Relaxed structures from a DFT study of interstitial B in a stack of amorphous Al2O3 between Mo(110) electrodes with 6.2 more O per nm²

They can include metastable forms and reference structures, such as a clean host or a free molecule. Learned potentials proposed many of the starting structures, and made any amorphous part.

A periodic cell (Al66BMo80O113), relaxed in r2SCAN:
260
Lattice="10.3305 0 0 -0.961 10.8722 0 -0.2995 -0.2662 28.168" pbc="T T T"
Mo 1.632 2.44 0.007
Mo 9.39 2.968 0.019
Mo 6.526 3.816 0.017
Mo 8.813 5.817 0.031
Mo 6.906 1.11 0.109
Mo 4.277 1.667 0.102
Mo 1.075 5.259 0.101
Mo 3.445 9.926 0.055
Mo 0.843 10.6 0.09
Mo 3.598 7.238 0.181
Mo -0.434 9.56 2.123
Mo 7.287 10.168 2.133
Mo 2.969 0.705 2.207
Mo 0.316 1.39 2.239
Mo 7.967 2.016 2.212
Mo 2.702 3.432 2.168
Mo 0.024 4.082 2.243
Mo 7.711 4.786 2.189
Mo 5.091 5.436 2.249
Mo 2.451 6.137 2.21
Mo -0.207 6.88 2.223
Mo 7.469 7.517 2.172
Mo 4.861 8.16 2.193
Mo 5.344 2.709 2.252
Mo 2.176 8.87 2.266
Mo 4.649 10.817 2.25
Mo 9.418 0.364 4.407
Mo 1.52 2.408 4.417
Mo 9.181 3.112 4.443
Mo 3.912 4.432 4.427
Mo 1.252 5.144 4.433
Mo 6.309 6.487 4.418
Mo 3.66 7.162 4.444
Mo 1.013 7.849 4.404
Mo 8.683 8.545 4.44
Mo 0.777 10.547 4.437
Mo 6.83 1.026 4.48
Mo 4.165 1.709 4.456
Mo 6.563 3.73 4.465
Mo 8.926 5.814 4.463
Mo 6.071 9.212 4.474
Mo 3.45 9.87 4.455
Mo 0.33 1.403 6.58
Mo 2.701 3.406 6.625
Mo 5.075 5.416 6.625
Mo 2.449 6.105 6.636
Mo 7.491 7.545 6.634
Mo -0.424 9.576 6.598
Mo 2.982 0.666 6.697
Mo 8.014 2.019 6.721
Mo 5.394 2.678 6.676
Mo 0.043 4.108 6.686
Mo 7.722 4.785 6.686
Mo -0.208 6.816 6.681
Mo 4.871 8.114 6.712
Mo 2.233 8.812 6.684
Mo 5.632 -0.063 6.791
Mo 7.228 10.245 6.824
Mo 9.778 0.708 8.792
Mo 4.202 1.627 8.839
Mo 3.939 4.247 8.847
Mo 8.844 5.973 8.771
Mo 6.152 6.156 8.821
Mo 1.017 7.931 8.773
Mo 8.818 8.677 8.825
Mo 0.937 10.516 8.848
Mo 1.615 2.395 8.894
Mo 9.244 3.334 8.912
Mo 6.655 3.544 8.922
Mo 1.341 5.12 8.864
Mo 5.937 8.654 9.041
Mo 3.511 9.694 8.957
Mo 3.517 7.041 9.053
Mo 6.811 1.088 9.253
B 7.464 10.215 9.568
O 7.547 7.347 10.067
O 2.632 1.117 10.19
O -0.298 5.018 10.153
O 4.993 0.364 10.265
O 0.008 2.201 10.302
O 2.329 3.865 10.272
O 4.559 5.679 10.257
O 1.725 6.659 10.251
O 4.387 8.393 10.505
O 6.49 10.13 10.582
O 6.546 4.289 10.952
Al 0.233 6.527 11.393
Al 3.684 0.382 11.601
O 7.256 1.551 11.561
Al 5.269 5.181 11.841
Al 7.605 7.263 11.846
Al 2.727 3.271 11.851
Al 8.081 0.091 12.072
Al -0.08 2.186 12.073
Al 7.323 3.188 12.07
O 0.423 8.207 12.1
O 3.982 2.07 12.17
O 8.926 6.206 12.181
O 9.827 0.476 12.3
O 5.905 6.822 12.293
Al 4.579 8.155 12.403
O 8.047 8.907 12.385
O 1.264 10.473 12.366
O 9.017 3.393 12.548
Al -0.446 9.788 12.483
O 3.682 9.921 12.622
O 3.671 4.614 12.656
O 0.894 5.499 12.716
O 3.047 7.317 12.744
Al 1.979 8.835 12.822
O 1.405 2.741 12.913
O 6.064 3.836 13.316
Al 9.572 4.921 13.388
Al 2.479 5.785 13.42
Al 4.684 2.656 13.678
O 6.576 10.548 13.724
Al 7.778 9.306 14.124
Al 4.751 10.436 14.12
O 5.043 8.575 14.164
O 5.594 1.344 14.31
O -0.815 9.633 14.316
O 8.141 5.351 14.432
O 1.724 8.646 14.545
Al 1.728 3.214 14.772
O 0.069 4.089 14.823
O 3.373 2.485 14.879
Al 6.76 4.324 14.931
O 2.252 5.083 15.04
O 7.403 7.922 15.082
O 7.98 3.04 15.435
O -0.192 6.945 15.435
Al 0.163 8.718 15.493
Al 8.403 6.576 15.619
O 3.674 10.476 15.599
O 5.875 5.839 15.657
Al 5.609 7.698 15.659
Al 2.825 9.011 15.878
Al 4.671 1.475 15.977
O 5.55 3.372 16.094
Al 0.798 5.573 16.117
O 0.951 2.311 16.223
Al 9.594 3.167 16.258
O 3.889 7.699 16.349
O 1.368 9.279 16.821
Al 7.103 2.623 16.923
O 6.328 9.11 17.015
O 9.21 9.119 17.008
O 6.159 1.119 17.09
O -0.45 4.713 17.164
Al 5.564 4.948 17.236
O 8.093 6.649 17.338
O 1.705 6.399 17.445
O 3.472 1.376 17.474
O 8.761 2.124 17.594
Al 1.736 1.712 17.669
Al 7.777 8.348 17.691
O 7.111 4.227 17.805
Al 3.557 6.691 17.777
O 3.853 4.812 17.913
Al 5.689 10.497 17.909
Al 0.205 9.571 18.035
O 5.418 6.632 18.113
Al 8.671 5.239 18.503
O 1.146 0.331 18.623
O 4.18 9.91 18.591
Al 4.158 0.49 18.851
O 1.671 2.982 18.931
Al 1.118 6.822 19.078
O 7.558 0.322 19.299
Al 8.478 1.94 19.328
Al 2.96 4.16 19.253
O 2.951 7.579 19.273
O 0.319 8.553 19.445
O -0.535 6.367 19.5
O 7.567 8.2 19.49
Al 6.263 6.857 19.63
O 9.253 3.783 19.71
O 7.447 5.643 19.91
O 2.168 10.346 19.898
O 5.104 1.349 19.982
O 2.038 5.479 20.036
Al 0.436 3.052 20.197
Al 3.38 9.095 20.158
O -0.358 1.425 20.33
O 7.154 2.729 20.291
Al 9.168 7.875 20.389
Al 1.493 -0.141 20.464
O 3.793 3.508 20.658
Al 6.477 0.391 20.796
O 4.918 6.63 20.754
Al 7.732 4.289 20.946
Al 5.445 2.795 21.047
Al 3.148 6.543 20.974
O 4.754 9.64 21.158
O -0.851 9.808 21.283
O 2.6 8.094 21.68
Al 9.497 0.479 21.841
O 1.988 0.807 21.825
O 1.098 3.537 21.799
O 6.101 4.376 21.87
O 6.919 10.562 21.929
O 6.031 1.52 22.215
Al 2.884 3.788 22.217
O 9.065 7.526 22.182
O 8.865 4.703 22.285
O 3.437 5.478 22.417
Al 5.31 5.906 22.426
O 8.914 2.106 22.453
Al 5.872 9.187 22.459
O 6.263 7.48 22.672
Al -0.367 3.458 22.832
Al -0.995 9.145 23.129
Al 2.998 0.875 23.212
Al 7.375 1.928 23.229
O 3.665 2.569 23.222
Al 8.917 6.133 23.286
Al 2.207 8.531 23.34
O -0.13 0.117 23.483
O 2.836 10.164 23.661
O 0.508 8.56 23.867
O 5.349 9.217 24.167
O 7.109 3.301 24.302
O 0.03 5.777 24.279
O 5.147 5.89 24.318
O 7.922 8.979 24.323
O 0.144 3.012 24.412
O 7.604 6.132 24.439
O 7.386 0.841 24.609
O 2.511 7.292 24.595
Al 6.599 7.683 24.552
Al 0.48 1.249 24.745
O 2.208 1.298 24.761
O 2.563 4.315 24.859
Al 4.13 10.26 24.949
Al 3.491 5.854 25.038
Al 6.452 4.794 25.051
Al 3.54 2.662 25.16
Al 0.69 7.258 25.204
Al 7.529 10.496 25.239
O 4.847 1.127 25.286
Al 0.824 4.448 25.352
Al 6.301 2.142 25.482
O 5.123 3.564 25.71
O 9.906 0.417 25.995
O 6.585 7.738 26.444
O 1.191 5.971 26.451
O -0.369 8.083 26.451
O 4.134 9.43 26.493
O 0.353 3.48 26.847
O 7.024 4.988 26.806
O 4.062 5.885 26.752
O 7.303 2.31 26.938
O 6.758 10.409 26.901
O 2.979 2.638 26.953
Mo 8.383 7.932 27.88
Mo 5.88 6.367 27.961
Mo 5.683 8.93 27.972
Mo 9.375 0.26 28.072
Mo 3.817 4.243 28.154
Mo 0.689 7.526 28.157

A periodic cell (Al66BMo80O113), relaxed in r2SCAN:
260
Lattice="10.3305 0 0 -0.961 10.8722 0 -0.2995 -0.2662 28.168" pbc="T T T"
Mo 1.638 2.414 0.011
Mo 9.404 2.941 0.025
Mo 6.528 3.796 0.025
Mo 8.823 5.797 0.028
Mo 0.993 7.774 0.003
Mo 6.907 1.09 0.119
Mo 4.28 1.646 0.106
Mo 1.085 5.243 0.106
Mo 3.451 9.896 0.073
Mo 0.844 10.583 0.105
Mo 3.598 7.213 0.188
Mo -0.428 9.533 2.138
Mo 7.293 10.137 2.138
Mo 2.966 0.679 2.225
Mo 7.971 1.982 2.221
Mo 2.709 3.399 2.175
Mo 7.721 4.753 2.19
Mo 5.094 5.412 2.249
Mo 2.455 6.106 2.224
Mo -0.199 6.846 2.231
Mo 7.479 7.49 2.177
Mo 4.866 8.133 2.205
Mo 0.316 1.361 2.259
Mo 5.344 2.69 2.258
Mo 0.031 4.041 2.254
Mo 2.175 8.843 2.28
Mo 4.645 10.793 2.262
Mo 9.433 0.33 4.432
Mo 3.919 4.407 4.442
Mo 1.265 5.109 4.446
Mo 6.32 6.448 4.423
Mo 1.022 7.819 4.419
Mo 8.691 8.512 4.439
Mo 6.832 1.001 4.477
Mo 4.161 1.673 4.479
Mo 1.515 2.366 4.458
Mo 9.194 3.071 4.462
Mo 6.564 3.7 4.462
Mo 8.938 5.773 4.456
Mo 3.674 7.139 4.457
Mo 6.073 9.181 4.473
Mo 3.447 9.842 4.473
Mo 0.778 10.522 4.469
Mo 5.083 5.383 6.631
Mo 2.468 6.069 6.642
Mo 7.498 7.499 6.625
Mo -0.403 9.528 6.646
Mo 2.988 0.654 6.723
Mo 0.311 1.343 6.686
Mo 8.008 1.981 6.729
Mo 5.395 2.657 6.679
Mo 2.701 3.371 6.656
Mo 0.052 4.049 6.697
Mo 7.729 4.736 6.672
Mo -0.211 6.774 6.665
Mo 4.896 8.091 6.714
Mo 2.27 8.818 6.697
Mo 7.283 10.172 6.769
Mo 4.696 10.793 6.81
Mo 8.834 5.872 8.728
Mo 4.162 1.608 8.847
Mo 3.992 4.239 8.837
Mo 1.363 5.074 8.848
Mo 6.202 6.181 8.794
Mo 1.073 7.824 8.76
Mo 9.611 0.408 8.902
Mo 1.551 2.295 8.911
Mo 9.221 3.214 8.886
Mo 6.652 3.567 8.931
Mo 8.908 8.607 8.939
Mo 6.131 8.851 8.964
Mo 3.562 9.673 8.971
Mo 0.888 10.432 9.024
Mo 6.845 1.008 9.096
Mo 3.64 7.097 9.063
O -0.285 4.974 10.149
O 7.443 7.444 10.051
O 2.339 3.816 10.233
O 1.801 6.579 10.247
O 6.995 10.451 10.219
O 5.017 0.365 10.255
O 2.625 1.121 10.264
O -0.058 2.135 10.311
O 4.604 5.691 10.254
O 4.569 8.492 10.535
B 0.224 8.898 10.516
O 6.543 4.247 10.96
Al 0.223 6.466 11.271
Al 3.736 0.436 11.615
O 7.219 1.538 11.641
Al 2.744 3.29 11.833
Al 5.288 5.179 11.842
Al 7.578 7.323 11.818
O 0.504 8.347 11.901
Al 8.106 0.064 11.974
Al -0.107 2.273 12.077
Al 7.303 3.165 12.108
O 8.945 6.316 12.143
O 4.018 2.121 12.178
O 5.92 6.808 12.318
O 7.908 8.993 12.327
O 9.818 0.576 12.363
Al 4.636 8.169 12.393
O 8.998 3.476 12.54
Al -0.381 10.026 12.476
O 1.34 10.576 12.528
O 3.653 4.662 12.626
O 3.715 9.964 12.624
O 0.874 5.598 12.706
O 3.065 7.381 12.709
O 1.4 2.81 12.894
Al 2.084 8.938 12.853
O 6.045 3.882 13.329
Al 9.56 5 13.378
Al 2.479 5.845 13.386
Al 4.685 2.696 13.704
O 6.573 10.599 13.697
Al 7.758 9.346 14.079
Al 4.783 10.482 14.118
O 5.053 8.605 14.161
O -0.809 9.618 14.235
O 5.589 1.385 14.338
O 8.127 5.411 14.403
O 1.713 8.617 14.525
Al 1.725 3.27 14.756
O 0.062 4.146 14.812
O 3.361 2.527 14.882
Al 6.756 4.376 14.93
O 2.247 5.137 15.009
O 7.41 7.978 15.074
O 7.976 3.096 15.429
O -0.209 6.973 15.421
Al 0.145 8.74 15.468
Al 8.384 6.618 15.613
O 3.666 10.491 15.58
O 5.894 5.888 15.668
Al 5.615 7.744 15.662
Al 2.819 9.024 15.862
Al 4.658 1.49 15.979
O 5.548 3.419 16.093
Al 0.792 5.61 16.1
O 0.946 2.356 16.209
Al 9.59 3.209 16.25
O 3.889 7.725 16.345
O 1.352 9.318 16.78
Al 7.096 2.658 16.913
O 6.318 9.134 17.015
O 9.198 9.16 16.976
O 6.151 1.15 17.087
O -0.45 4.748 17.161
Al 5.565 4.981 17.239
O 8.096 6.685 17.337
O 1.7 6.434 17.431
O 3.465 1.396 17.468
O 8.754 2.152 17.582
Al 1.728 1.743 17.653
Al 7.775 8.383 17.688
O 7.113 4.259 17.805
Al 3.554 6.717 17.773
O 3.848 4.84 17.909
Al 5.68 10.525 17.905
Al 0.198 9.601 18.007
O 5.413 6.659 18.118
Al 8.671 5.268 18.503
O 1.143 0.357 18.604
O 4.172 9.933 18.587
Al 4.148 0.51 18.85
O 1.669 3.003 18.925
Al 1.113 6.845 19.069
Al 2.959 4.181 19.248
O 7.555 0.342 19.294
Al 8.473 1.963 19.319
O 2.944 7.6 19.27
O 0.308 8.579 19.413
O -0.535 6.391 19.507
O 7.565 8.227 19.486
Al 6.261 6.881 19.634
O 9.252 3.8 19.705
O 7.446 5.668 19.913
O 2.158 10.361 19.89
O 5.1 1.36 19.983
O 2.034 5.498 20.027
Al 0.434 3.067 20.193
Al 3.372 9.112 20.156
O 9.969 1.436 20.322
O 7.149 2.752 20.28
Al 1.482 -0.126 20.448
Al 9.167 7.906 20.388
O 3.791 3.521 20.652
Al 6.475 0.399 20.794
O 4.912 6.644 20.755
Al 7.727 4.307 20.942
Al 5.445 2.808 21.044
Al 3.142 6.556 20.972
O 4.748 9.65 21.157
O -0.855 9.81 21.269
O 2.589 8.104 21.679
Al 9.495 0.483 21.835
O 1.977 0.814 21.816
O 1.096 3.546 21.796
O 6.097 4.388 21.868
O 6.917 10.563 21.925
O 6.038 1.531 22.209
Al 2.883 3.793 22.215
O 9.06 7.535 22.183
O 8.862 4.708 22.283
O 8.913 2.108 22.45
O 3.431 5.485 22.413
Al 5.304 5.913 22.426
Al 5.865 9.195 22.462
O 6.256 7.487 22.675
Al -0.369 3.462 22.83
Al -1 9.147 23.135
Al 2.987 0.876 23.205
Al 7.376 1.93 23.232
O 3.663 2.567 23.215
Al 8.915 6.137 23.285
Al 2.199 8.53 23.343
O -0.127 0.115 23.473
O 2.827 10.165 23.66
O 0.501 8.556 23.874
O 5.343 9.222 24.171
O 7.107 3.3 24.306
O 0.027 5.773 24.279
O 5.142 5.886 24.319
O 7.917 8.981 24.329
O 0.139 3.01 24.41
O 7.601 6.133 24.437
O 7.383 0.84 24.609
O 2.508 7.288 24.598
Al 6.596 7.683 24.555
Al 0.473 1.246 24.743
O 2.202 1.297 24.756
O 2.562 4.307 24.858
Al 3.488 5.847 25.042
Al 4.118 10.258 24.954
Al 6.451 4.792 25.054
Al 3.538 2.655 25.16
Al 0.689 7.248 25.209
Al 7.517 10.493 25.249
O 4.844 1.125 25.289
Al 0.822 4.439 25.355
Al 6.301 2.138 25.487
O 5.121 3.559 25.714
O 9.897 0.417 25.991
O 6.583 7.723 26.448
O 1.191 5.954 26.452
O -0.363 8.07 26.463
O 4.127 9.431 26.498
O 7.028 4.973 26.808
O 4.063 5.871 26.755
O 7.304 2.29 26.945
O 0.357 3.463 26.852
O 6.759 10.392 26.91
O 2.98 2.619 26.956
Mo 8.386 7.906 27.885
Mo 5.879 6.344 27.966
Mo 5.678 8.912 27.977
Mo 9.382 0.24 28.078
Mo 3.825 4.221 28.152

A periodic cell (Al66BMo80O113), relaxed in r2SCAN:
260
Lattice="10.3305 0 0 -0.961 10.8722 0 -0.2995 -0.2662 28.168" pbc="T T T"
Mo 1.588 2.461 0.001
Mo 9.342 2.978 0.011
Mo 6.467 3.822 -0.001
Mo 8.775 5.819 0.036
Mo 3.387 9.935 0.04
Mo 6.853 1.115 0.097
Mo 4.223 1.667 0.091
Mo 1.023 5.271 0.098
Mo 0.791 10.609 0.075
Mo 3.544 7.24 0.172
Mo -0.49 9.568 2.114
Mo 7.231 10.182 2.115
Mo 2.909 0.717 2.196
Mo 0.258 1.406 2.233
Mo 7.906 2.039 2.197
Mo 5.278 2.74 2.24
Mo 2.647 3.444 2.151
Mo -0.03 4.093 2.25
Mo 7.653 4.809 2.182
Mo 5.032 5.456 2.24
Mo 2.396 6.155 2.207
Mo -0.266 6.889 2.216
Mo 7.414 7.533 2.161
Mo 4.803 8.178 2.187
Mo 4.586 10.833 2.232
Mo 2.116 8.881 2.257
Mo 9.355 0.389 4.385
Mo 6.753 1.055 4.441
Mo 4.09 1.724 4.436
Mo 1.447 2.406 4.434
Mo 9.104 3.124 4.428
Mo 6.484 3.757 4.446
Mo 3.844 4.454 4.449
Mo 1.178 5.136 4.415
Mo 6.238 6.515 4.427
Mo 3.596 7.172 4.443
Mo 0.958 7.855 4.407
Mo 8.621 8.56 4.424
Mo 6.012 9.231 4.444
Mo 3.384 9.881 4.45
Mo 0.71 10.557 4.423
Mo 8.856 5.832 4.456
Mo 0.242 1.418 6.605
Mo 2.635 3.401 6.631
Mo -0.502 9.595 6.588
Mo 5.539 0.005 6.711
Mo 2.893 0.683 6.683
Mo 7.927 2.066 6.682
Mo 5.317 2.71 6.681
Mo -0.019 4.093 6.657
Mo 7.65 4.835 6.674
Mo 5.015 5.441 6.653
Mo 2.388 6.113 6.663
Mo -0.273 6.82 6.669
Mo 7.415 7.599 6.664
Mo 4.832 8.165 6.745
Mo 2.14 8.818 6.661
Mo 7.195 10.282 6.699
Mo 9.561 0.541 8.823
Mo 4.079 1.633 8.841
Mo 1.177 4.996 8.85
Mo 8.796 5.924 8.761
Mo 6.037 6.375 8.823
Mo 0.852 7.952 8.772
Mo 3.458 9.738 8.797
Mo 0.802 10.519 8.82
Mo 1.475 2.342 8.908
Mo 9.113 3.188 8.861
Mo 6.542 3.713 8.874
Mo 3.854 4.232 8.879
Mo 8.727 8.602 8.868
Mo 3.274 6.866 9.004
B 4.824 8.164 9.03
Mo 6.717 1.153 9.224
Mo 6.271 9.585 9.175
O -0.482 4.793 10.046
O 7.68 7.14 10.077
O 4.906 0.333 10.229
O 2.535 1.08 10.188
O 1.54 6.611 10.217
O 7.985 10.051 10.232
O -0.134 2.085 10.288
O 2.227 3.82 10.28
O 4.49 5.634 10.308
O 6.475 4.05 10.947
O 7.336 1.274 11.377
O 5.941 9.196 11.395
Al 0.3 6.631 11.549
Al 3.698 0.375 11.63
Al 5.308 5.093 11.845
Al 2.688 3.264 11.863
Al 7.636 7.256 11.863
Al 7.171 10.513 11.921
Al 7.294 2.923 12.034
Al -0.124 2.062 12.088
O 3.977 2.074 12.139
O 9.006 6.184 12.17
O 0.56 8.241 12.207
O 5.991 6.678 12.35
O 9.869 0.371 12.361
O 1.328 10.49 12.436
O 8.966 3.285 12.542
Al 4.876 8.212 12.507
O 8.228 8.816 12.53
Al -0.346 9.792 12.623
O 3.693 4.56 12.681
O 0.975 5.478 12.72
O 3.235 7.341 12.687
O 3.71 9.94 12.674
O 1.371 2.695 12.899
Al 2.15 8.864 12.878
O 6.099 3.765 13.303
Al 9.58 4.843 13.35
Al 2.575 5.818 13.418
Al 4.673 2.658 13.662
O 6.676 10.534 13.75
Al 4.856 10.46 14.13
Al 7.883 9.343 14.228
O 5.628 1.362 14.283
O 5.119 8.588 14.261
O 8.18 5.34 14.411
O -0.702 9.663 14.437
O 1.836 8.575 14.585
Al 1.742 3.198 14.754
O 0.092 4.063 14.8
O 3.387 2.47 14.871
Al 6.797 4.305 14.901
O 2.288 5.08 15.03
O 7.481 7.933 15.158
O 8.014 3.039 15.444
O -0.138 6.925 15.45
Al 0.266 8.678 15.54
Al 8.457 6.548 15.619
O 3.746 10.492 15.607
O 5.934 5.824 15.664
Al 5.685 7.695 15.727
Al 2.923 9.017 15.905
Al 4.718 1.482 15.972
O 5.581 3.359 16.099
Al 0.852 5.56 16.115
O 0.983 2.305 16.223
Al 9.63 3.153 16.253
O 3.957 7.694 16.394
Al 7.141 2.617 16.927
O 1.457 9.272 16.854
O 6.202 1.115 17.099
O 6.383 9.101 17.061
O 9.292 9.082 17.056
O -0.403 4.695 17.159
Al 5.61 4.93 17.235
O 8.142 6.619 17.347
O 3.507 1.379 17.472
O 1.752 6.382 17.456
O 8.8 2.113 17.599
Al 1.77 1.706 17.663
Al 7.844 8.326 17.697
O 7.147 4.205 17.826
Al 3.602 6.675 17.793
O 3.898 4.8 17.924
Al 5.73 10.494 17.924
O 5.469 6.613 18.117
Al 0.284 9.559 18.064
Al 8.71 5.224 18.502
O 1.184 0.328 18.628
O 4.212 9.912 18.601
Al 4.189 0.492 18.848
O 1.706 2.974 18.934
Al 1.155 6.807 19.083
O 7.59 0.322 19.318
Al 8.509 1.937 19.331
Al 2.995 4.152 19.254
O 2.995 7.571 19.287
O -0.494 6.348 19.507
O 7.614 8.186 19.498
O 0.373 8.532 19.473
Al 6.306 6.85 19.633
O 9.284 3.772 19.717
O 7.487 5.637 19.919
O 2.193 10.353 19.904
O 5.133 1.354 19.98
O 2.078 5.471 20.044
Al 0.47 3.047 20.196
Al 3.404 9.099 20.16
O -0.322 1.419 20.337
O 7.187 2.72 20.307
Al 9.208 7.857 20.39
Al 1.515 -0.12 20.471
O 3.821 3.504 20.668
Al 6.498 0.396 20.801
O 4.956 6.625 20.757
Al 7.762 4.284 20.949
Al 5.473 2.798 21.044
Al 3.183 6.546 20.973
O 4.771 9.647 21.169
O -0.823 9.813 21.291
O 2.627 8.091 21.688
Al 9.514 0.478 21.842
O 2.01 0.826 21.83
O 1.121 3.541 21.801
O 6.128 4.376 21.875
O 6.937 10.565 21.942
O 6.04 1.524 22.223
Al 2.906 3.792 22.215
O 9.079 7.525 22.187
O 8.886 4.702 22.294
O 3.463 5.481 22.425
Al 5.334 5.906 22.426
O 8.931 2.108 22.453
Al 5.886 9.196 22.47
O 6.27 7.487 22.688
Al -0.343 3.455 22.827
Al -0.988 9.147 23.127
Al 3.008 0.882 23.223
Al 7.39 1.941 23.225
O 3.67 2.58 23.244
Al 8.923 6.133 23.289
Al 2.211 8.531 23.339
O -0.12 0.117 23.487
O 2.838 10.165 23.663
O 0.513 8.567 23.873
O 5.362 9.234 24.182
O 7.107 3.311 24.303
O 0.035 5.785 24.286
O 5.156 5.897 24.326
O 7.927 8.98 24.325
O 0.154 3.013 24.413
O 7.613 6.133 24.448
O 7.395 0.86 24.607
O 2.507 7.296 24.601
Al 6.605 7.684 24.557
Al 0.479 1.247 24.75
O 2.208 1.298 24.771
O 2.556 4.329 24.87
Al 3.494 5.861 25.025
Al 4.122 10.26 24.951
Al 6.453 4.799 25.053
Al 3.529 2.674 25.163
Al 0.682 7.269 25.206
Al 7.515 10.495 25.234
O 4.845 1.125 25.295
Al 0.816 4.457 25.351
Al 6.295 2.145 25.467
O 5.117 3.565 25.718
O 9.896 0.41 25.998
O 6.567 7.747 26.45
O -0.412 8.08 26.441
O 1.17 5.988 26.469
O 4.092 9.421 26.491
O 0.308 3.5 26.842
O 6.994 5.003 26.811
O 4.037 5.896 26.751
O 7.269 2.321 26.938
O 6.719 10.418 26.89
O 2.945 2.656 26.95
Mo 8.341 7.949 27.878
Mo 5.84 6.374 27.963
Mo 5.638 8.937 27.968
Mo 9.327 0.278 28.065
Mo 3.756 4.26 28.154
Mo 0.639 7.543 28.15
